Relaxed structures from a DFT study of a vacancy of Ga in GaN (P63mc)

They can include metastable forms, forms that only their symmetry keeps from distorting, and reference structures, such as a clean host or a free molecule. Many lattices were held, and may come from another functional. Learned potentials proposed many of the starting structures, and made any amorphous part.

A supercell with the defect (77 Ga and 78 N atoms, charge -3), relaxed in r2SCAN:
155
Lattice="11.1438 -2.7574 5.1846 -1.592 -8.2721 10.3692 6.3679 -5.5148 -10.3692" pbc="T T T"
N 7.965 -6.433 -8.414
Ga 6.362 -7.358 -7.771
N 12.732 -7.36 -5.828
N 6.384 -7.348 -5.823
N 9.56 -7.347 -5.822
N 4.81 -4.572 -5.81
Ga 6.327 -9.207 -5.194
Ga 9.568 -9.191 -5.18
Ga 4.747 -6.469 -5.192
Ga 7.955 -6.437 -5.183
Ga 11.15 -6.433 -5.182
N 6.381 -9.191 -3.227
N 9.559 -9.189 -3.227
N 12.732 -9.194 -3.249
N 15.931 -9.195 -3.249
N 4.785 -6.426 -3.226
N 7.962 -6.432 -3.227
N 11.147 -6.435 -3.228
N 3.187 -3.677 -3.232
N 6.374 -3.667 -3.226
Ga 4.745 -10.093 -2.632
Ga 7.957 -10.109 -2.599
Ga 11.156 -10.115 -2.588
Ga 6.357 -7.362 -2.601
Ga 9.552 -7.355 -2.591
Ga 12.74 -7.374 -2.573
Ga 15.918 -7.376 -2.57
Ga 4.78 -4.601 -2.599
Ga 7.958 -4.593 -2.591
Ga 14.331 -10.127 -2.533
N 14.333 -9.936 -0.693
N 6.356 -12.875 -0.64
N 4.801 -10.129 -0.62
N 7.961 -10.108 -0.638
N 11.137 -10.105 -0.64
N 6.363 -7.354 -0.636
N 9.543 -7.352 -0.636
N 3.177 -7.322 -0.62
N 12.71 -7.329 -0.627
N 4.773 -4.602 -0.639
N 7.96 -4.602 -0.637
N 11.135 -4.593 -0.634
N 3.187 -1.84 -0.637
Ga 4.77 -11.95 0.002
Ga 11.185 -11.962 -0.011
Ga 7.945 -11.949 -0.003
Ga 6.365 -9.199 -0.003
Ga 9.562 -9.199 -0.004
Ga 12.773 -9.228 -0.009
Ga 14.333 -6.458 -0.01
Ga 4.765 -6.438 0
Ga 7.952 -6.438 -0.004
Ga 11.137 -6.431 0.002
Ga 3.184 -3.679 -0.003
Ga 6.363 -3.685 0
Ga 1.595 -0.92 0.001
N 3.18 -9.193 1.924
N 7.96 -6.434 1.949
N 9.551 -14.706 1.952
N 4.772 -11.956 1.96
N 7.951 -11.948 1.956
N 11.129 -11.947 1.956
N 6.371 -9.189 1.956
N 9.552 -9.19 1.952
N 12.728 -9.182 1.956
N 1.58 -6.428 1.962
N 4.775 -6.435 1.957
N 11.14 -6.429 1.956
N 3.181 -3.677 1.951
N 6.365 -3.684 1.954
N 9.551 -3.676 1.953
N 14.325 -11.95 2.158
Ga 6.364 -12.868 2.598
Ga 9.556 -12.863 2.586
Ga 12.763 -12.851 2.556
Ga 4.765 -10.109 2.577
Ga 7.963 -10.11 2.589
Ga 11.155 -10.117 2.585
Ga 14.327 -10.146 2.555
Ga 3.173 -7.361 2.579
Ga 6.367 -7.352 2.592
Ga 9.553 -7.353 2.591
Ga 12.737 -7.361 2.585
Ga 1.575 -4.588 2.611
Ga 4.771 -4.597 2.591
Ga 7.962 -4.595 2.591
Ga 11.145 -4.59 2.59
Ga 3.187 -1.838 2.592
Ga 6.374 -1.835 2.584
N 14.321 -15.625 4.544
N 9.548 -12.866 4.547
N 1.604 -10.124 4.543
N 4.786 -10.096 4.535
N 7.964 -10.11 4.537
N 11.143 -10.11 4.545
N 3.184 -7.356 4.535
N 9.553 -7.352 4.537
N 6.374 -7.346 4.536
N 12.733 -7.346 4.541
N 4.789 -4.595 4.536
N 7.968 -4.596 4.536
N 11.147 -4.592 4.537
N 6.377 -12.863 4.551
N 12.704 -12.888 4.566
N 1.635 -4.586 4.555
Ga 14.324 -11.95 5.106
Ga 12.728 -14.709 5.191
Ga 11.146 -11.951 5.191
Ga 4.785 -11.934 5.189
Ga 7.964 -11.945 5.187
Ga 3.187 -9.19 5.183
Ga 6.375 -9.182 5.183
Ga 9.554 -9.19 5.188
Ga 12.734 -9.186 5.189
Ga 1.58 -6.428 5.175
Ga 4.775 -6.435 5.181
Ga 7.963 -6.431 5.203
Ga 11.143 -6.431 5.186
Ga 6.375 -3.682 5.188
Ga 9.555 -3.674 5.187
N 12.736 -14.72 7.149
N 7.96 -11.951 7.139
N 11.14 -11.947 7.148
N 3.191 -9.188 7.139
N 6.374 -9.196 7.116
N 9.546 -9.198 7.12
N 1.595 -6.437 7.135
N 4.772 -6.426 7.115
N 7.961 -6.434 7.126
N 11.149 -6.425 7.118
Ga 9.552 -12.868 7.782
Ga 12.74 -12.872 7.766
Ga 1.603 -10.113 7.777
Ga 4.792 -10.096 7.793
Ga 7.959 -10.098 7.78
Ga 11.126 -10.1 7.798
Ga -0.004 -7.35 7.769
Ga 3.198 -7.342 7.788
Ga 6.38 -7.344 7.834
Ga 9.539 -7.345 7.834
N 4.767 -10.145 9.739
N 7.958 -10.118 9.727
N 11.156 -10.15 9.742
N 6.215 -7.438 9.674
N 9.708 -7.442 9.674
N 3.144 -7.344 9.736
Ga 11.153 -11.964 10.367
Ga 7.957 -11.933 10.368
Ga 3.201 -9.181 10.359
Ga 6.379 -9.143 10.359
Ga 9.544 -9.148 10.359
N 11.152 -11.958 12.324
N 6.362 -9.202 12.324
N 9.556 -9.205 12.325
Ga 7.958 -10.095 12.954
